Relaxed point defects in InAlSi2S2Se4 (I4/mcm)

Each is one defect in a periodic cell, named by the atoms that it adds and removes. Nearby atoms may have rearranged, and its site needn't be the most stable one. Unless it was free, the lattice is the bulk crystal's, which may come from another functional.

One interstitial H atom (Al6HIn6S12Se24Si12, charge -1), loosely relaxed in r2SCAN+rVV10:
61
Lattice="3.9808 -3.9808 -8.796 -3.9808 3.9808 -8.796 15.9232 7.9616 0" pbc="T T T"
Si 7.978 3.997 -16.218
Se 5.214 1.233 -14.778
Se 10.637 6.657 -14.755
Se 1.12 2.444 -14.692
In 3.703 3.823 -13.355
Al 3.936 -0.043 -13.19
Al 7.951 3.971 -13.237
In 11.906 3.962 -13.197
Al 11.906 7.923 -13.169
In 15.897 7.954 -13.202
Se 9.266 5.285 -11.715
Se 5.211 -1.285 -11.613
Se 2.694 1.231 -11.613
Se -1.345 2.635 -11.55
Se 6.74 2.763 -11.595
Se 17.168 5.224 -11.554
Se 13.171 6.657 -11.589
Se 10.639 9.187 -11.589
Si -0.043 3.936 -10.201
Si 15.894 3.95 -10.169
Si 8.032 4.053 -10.233
Si 11.904 7.921 -10.183
Si 4.025 0.046 -10.147
S 5.245 1.266 -8.924
S 2.87 6.85 -8.851
S 13.117 1.177 -8.802
S 1.125 2.815 -8.803
S 17.023 2.79 -8.77
S 9.252 2.988 -8.835
S -1.165 5.104 -8.803
S 14.734 5.078 -8.771
S 6.968 5.274 -8.836
S 10.767 6.78 -8.775
S 13.049 9.068 -8.785
S 3.001 -0.981 -8.634
Si -0.032 3.948 -7.41
Si 15.885 3.941 -7.377
Si 8.116 4.138 -7.435
Si 11.912 7.928 -7.377
Si 4.275 0.295 -7.233
H 5.117 1.133 -6.364
Se 6.844 2.868 -6.061
Se 10.652 1.244 -6.019
Se -1.303 2.679 -5.993
Se 17.149 5.205 -5.96
Se 9.358 5.379 -5.964
Se 5.225 6.673 -6.019
Se 13.198 6.69 -5.963
Se 10.673 9.213 -5.964
Se 2.446 1.122 -5.897
In 3.818 3.707 -4.558
Al 3.853 -0.127 -4.422
In 11.924 3.943 -4.4
Al 8.051 4.071 -4.422
In 15.917 7.936 -4.402
Al 11.941 7.958 -4.371
Se 5.173 1.191 -2.882
Se 9.255 2.746 -2.843
Se 6.725 5.275 -2.843
Se 10.659 6.676 -2.812
Si 8.007 4.027 -1.434

One interstitial H atom (Al6HIn6S12Se24Si12, atomic moments summing to 0.7 μB), loosely relaxed in r2SCAN+rVV10:
61
Lattice="3.9808 -3.9808 -8.796 -3.9808 3.9808 -8.796 15.9232 7.9616 0" pbc="T T T"
Si 7.947 3.967 -16.222
Se 5.219 1.236 -14.767
Se 6.667 5.22 -14.81
Se 10.666 6.686 -14.784
Se 1.144 2.493 -14.675
In 0.04 0.001 -13.255
Al 3.951 -0.03 -13.177
In 3.857 3.876 -13.242
Al 7.953 3.971 -13.235
In 11.924 3.97 -13.2
Al 11.932 7.95 -13.195
Se 9.246 5.26 -11.681
Se 5.215 -1.293 -11.602
Se 2.685 1.233 -11.603
Se -1.34 2.646 -11.556
Se 6.709 2.731 -11.624
Se 17.212 5.27 -11.592
Se 13.206 6.691 -11.612
Se 10.673 9.222 -11.611
Si 3.997 0.017 -10.157
Si -0.049 3.933 -10.18
Si 7.993 4.012 -10.228
Si 15.929 3.988 -10.187
Si 11.951 7.968 -10.197
S 5.196 1.223 -8.894
S 13.077 1.135 -8.821
S 1.112 2.802 -8.783
S 17.065 2.832 -8.797
S 9.174 2.905 -8.833
S -1.179 5.094 -8.781
S 14.776 5.124 -8.796
S 6.888 5.198 -8.835
S 2.823 6.805 -8.831
S 10.818 6.835 -8.778
S 13.105 9.123 -8.808
S 2.944 -1.04 -8.665
Si -0.03 3.951 -7.395
Si 8.026 4.047 -7.441
Si 15.918 3.974 -7.402
Si 11.972 7.991 -7.397
Si 4.173 0.193 -7.282
H 5.053 1.045 -6.349
Se -1.3 2.681 -5.965
Se 6.751 2.775 -6.036
Se 17.183 5.236 -5.978
Se 9.274 5.291 -5.978
Se 5.22 6.667 -6.015
Se 13.248 6.737 -5.974
Se 10.72 9.271 -5.975
Se 2.502 1.153 -5.884
In -0.003 0.04 -4.458
Al 3.88 -0.098 -4.374
In 3.878 3.86 -4.443
Al 7.987 4.008 -4.417
In 11.932 3.961 -4.398
Al 11.968 7.988 -4.391
Se 5.183 1.201 -2.84
Se 9.213 2.7 -2.843
Se 6.682 5.236 -2.843
Se 10.69 6.714 -2.829
Si 7.953 3.974 -1.428

One interstitial H atom (Al12HIn12S24Se48Si24, charge +1), relaxed in r2SCAN+rVV10:
121
Lattice="11.9424 3.9808 8.796 3.9808 11.9424 -8.796 -3.9808 11.9424 8.796" pbc="T T T"
Se 2.707 9.215 -5.977
Al 7.946 11.933 -4.395
Al 3.973 15.932 -4.376
In 3.955 11.881 -4.305
Se 2.685 6.683 -2.819
Se 5.232 9.208 -2.815
Se 6.676 13.194 -2.808
Se 10.663 14.642 -2.812
Se 2.704 14.656 -2.815
Se 5.236 17.19 -2.803
Si 3.947 7.95 -1.401
Si 7.951 11.931 -1.394
Si 3.961 15.919 -1.388
Si 11.928 15.922 -1.395
H 2.168 4.328 0.001
S 1.076 5.13 0
S 5.072 6.78 -0.002
S 2.811 9.103 0
S 6.803 10.783 -0.002
S 1.133 13.082 -0.001
S 9.088 13.087 0
S 5.111 14.773 0.001
S 13.075 14.772 -0.002
S 2.815 17.067 0.003
S 10.783 17.065 0.002
S 6.799 18.735 0.005
S 1.128 21.036 0.005
Si 3.948 7.948 1.398
Si -0.009 11.932 1.397
Si 7.94 11.939 1.392
Si 3.969 15.925 1.396
Si 11.934 15.919 1.396
Si -0.019 19.884 1.391
Si 7.944 19.89 1.399
Si -0.135 3.881 1.499
Se 1.24 2.696 2.807
Se 6.664 5.219 2.815
Se 2.683 6.685 2.817
Se 5.218 9.22 2.813
Se 1.26 10.68 2.827
Se 9.214 10.676 2.806
Se 6.669 13.199 2.811
Se 2.711 14.644 2.816
Se 10.654 14.655 2.813
Se 5.237 17.189 2.812
Se 13.191 17.181 2.824
Se 1.261 18.626 2.812
Se 9.214 18.63 2.821
Se 6.67 21.156 2.812
Se 2.696 22.612 2.819
In 0.071 15.927 4.221
In 7.886 7.939 4.266
In 11.93 12.02 4.253
Al 3.953 7.949 4.394
In 3.982 11.95 4.431
Al 7.945 11.939 4.393
Al -0.014 11.956 4.396
Al 3.98 15.919 4.399
In 7.93 15.909 4.381
Al 11.918 15.923 4.4
Al -0.013 19.878 4.401
In 3.992 19.898 4.407
Al 7.934 19.892 4.397
In 7.937 23.86 4.383
In 0.007 8.048 4.544
In 11.846 19.872 4.523
In 4.038 3.973 4.581
Se 9.208 5.238 5.971
Se 5.232 6.691 5.977
Se 2.698 9.219 5.985
Se 10.636 9.222 5.964
Se -1.287 10.69 5.981
Se 6.682 10.666 5.974
Se 1.246 13.224 5.979
Se 9.213 13.206 5.973
Se 13.186 14.646 5.976
Se 5.245 14.656 5.982
Se 2.696 17.177 5.972
Se 10.642 17.17 5.991
Se 6.677 18.622 5.983
Se 9.202 21.168 5.979
Se 5.239 22.613 5.981
Se 13.195 22.607 5.994
Se 10.653 25.135 5.98
Si 11.81 7.857 7.298
Si 3.957 7.943 7.407
Si -0.008 11.949 7.397
Si 7.944 11.941 7.39
Si 3.965 15.916 7.395
Si 11.928 15.914 7.406
Si 7.942 19.891 7.399
Si 11.923 23.875 7.402
S 10.716 6.802 8.797
S 5.101 9.096 8.793
S 1.126 10.799 8.798
S 9.086 10.791 8.795
S -1.163 13.088 8.8
S 6.8 13.082 8.795
S 2.826 14.761 8.791
S 10.79 14.762 8.8
S 5.103 17.069 8.795
S 9.097 18.751 8.795
S 6.8 21.043 8.793
S 10.777 22.722 8.795
Si -0.016 11.94 10.205
Si 7.938 11.934 10.196
Si 3.965 15.913 10.186
Si 7.95 19.899 10.184
Se 10.632 9.227 11.627
Se 6.677 10.658 11.614
Se 1.245 13.212 11.619
Se 9.214 13.191 11.62
Se 5.231 14.642 11.605
Se 10.656 17.183 11.599
Se 6.691 18.636 11.612
Se 9.223 21.171 11.6
In 7.918 15.849 13.098
Al 7.943 11.919 13.2
Al 3.968 15.907 13.191
Al 7.963 19.909 13.173
Se 9.206 18.615 14.79
